Relaxed surfaces of PdSe (P63/mmc)

Miller indices refer to the conventional cell with roughly a = 3.9 Å, c = 5.6 Å. A slab's termination, or an adsorbate's site, needn't be the most stable one. Unless it was free, the lattice is the bulk crystal's, which may come from another functional.

A (10-11) slab (20 Pd and 20 Se atoms), relaxed in r2SCAN:
40
Lattice="6.936 0 0 -2.1181 7.3674 0 0 0 28.673" pbc="T T F"
Se 1.882 6.492 7.662
Se 3.309 2.824 8.237
Pd 4.072 7.146 8.317
Pd 2.138 0.538 8.632
Pd 1.178 4.274 8.577
Se -0.967 5.577 8.783
Se 0.13 2.037 8.966
Pd 3.777 4.776 9.923
Pd 4.716 1.522 9.974
Se 2.621 0.73 11.308
Se 1.588 4.412 11.282
Pd -0.737 5.746 11.327
Pd 0.329 2.067 11.473
Se 3.859 7.084 11.557
Se 5.016 3.426 11.754
Pd 1.646 6.419 12.912
Pd 2.722 2.787 12.974
Se -0.653 5.788 14.042
Se 0.402 2.119 14.087
Pd 4.047 7.146 14.245
Pd 5.111 3.463 14.428
Se 3.939 1.123 14.586
Se 2.875 4.821 14.631
Pd 1.618 0.455 15.699
Pd 0.577 4.19 15.761
Se 4.143 7.183 16.919
Se 5.3 3.526 17.116
Pd 4.011 1.175 17.2
Pd 2.96 4.864 17.346
Se 1.719 2.512 17.365
Se 0.635 6.198 17.391
Pd -0.376 1.72 18.699
Pd -1.555 5.834 18.75
Se 4.21 1.205 19.707
Se 3.19 5.032 19.89
Pd 2.203 2.704 20.041
Pd 1.045 6.336 20.096
Se 1.032 0.418 20.436
Pd 5.086 3.463 20.356
Se 0.34 4.117 21.011

A (10-11) slab (10 Pd and 10 Se atoms), relaxed in r2SCAN with the first 8 atoms held:
20
Lattice="3.8329 0 0 1.9165 6.666 0 0 0 27.4736" pbc="T T F"
Pd 3.833 1.707 11.698
Se 1.916 6.018 12.897
Pd 3.833 4.214 13.137
Se 1.916 2.409 13.377
Pd 1.916 0.054 14.576
Se 3.833 4.365 15.776
Pd 1.916 2.561 16.016
Se 3.833 0.757 16.256
Se 3.838 2.24 7.126
Pd 1.921 0.552 7.577
Se 1.921 5.613 7.599
Pd 1.92 3.262 8.735
Se 1.917 1.064 10.124
Pd 1.917 5.886 10.16
Se 3.834 4.06 10.415
Pd 1.916 5.118 17.43
Se 1.915 2.77 18.541
Pd 3.831 1.183 19.071
Pd 3.833 4.26 19.267
Se 3.831 6.517 19.98

A (10-12) slab (28 Pd and 28 Se atoms), relaxed in r2SCAN:
56
Lattice="7.6659 0 0 0 8.8029 0 0 0 28.0855" pbc="T T F"
Se 5.643 3.142 6.845
Se 1.782 3.421 7.013
Se 1.816 0.069 7.289
Se 5.591 0.151 7.272
Pd 3.678 1.769 7.313
Pd 7.517 1.7 7.477
Pd 1.892 5.741 8.191
Pd 6.417 4.694 8.505
Se 4.228 5.909 8.94
Pd 1.148 3.398 9.361
Se 7.555 6.611 9.487
Pd 3.985 3.55 9.587
Pd 1.916 8.184 9.629
Pd 5.652 8.28 9.669
Se 3.763 1.113 10.138
Se 0.004 1.359 10.145
Se 5.687 3.964 11.549
Se 1.845 4.052 11.641
Pd 3.832 5.684 11.69
Pd 5.727 1.389 11.827
Pd 1.862 1.248 11.895
Pd 7.599 5.712 11.864
Se 1.96 7.407 12.137
Se 5.678 7.45 12.14
Se 7.597 1.367 13.635
Se 3.764 1.372 13.682
Pd 5.607 3.241 14
Pd 3.803 7.593 13.983
Pd 1.774 3.141 14.07
Pd 7.633 7.592 14.088
Se 3.764 5.014 14.435
Se 7.595 5.01 14.389
Se 1.843 7.734 15.93
Se 5.79 7.778 15.934
Pd 3.764 0.67 16.206
Pd 1.892 4.992 16.243
Pd 5.692 5.134 16.175
Pd 7.663 0.697 16.38
Se 5.678 2.33 16.43
Se 1.852 2.418 16.52
Se 3.835 5.022 17.925
Se 7.592 5.269 17.932
Pd 1.815 6.905 18.4
Pd 5.743 6.999 18.442
Pd 0.148 2.832 18.483
Se 3.718 8.574 18.584
Pd 4.977 2.982 18.71
Se 0.39 0.473 19.13
Pd 2.58 1.687 19.567
Pd 5.72 0.639 19.88
Pd 3.68 4.681 20.593
Pd 7.506 4.612 20.757
Se 1.753 6.231 20.797
Se 5.645 6.312 20.782
Se 5.609 2.961 21.058
Se 1.805 3.24 21.225
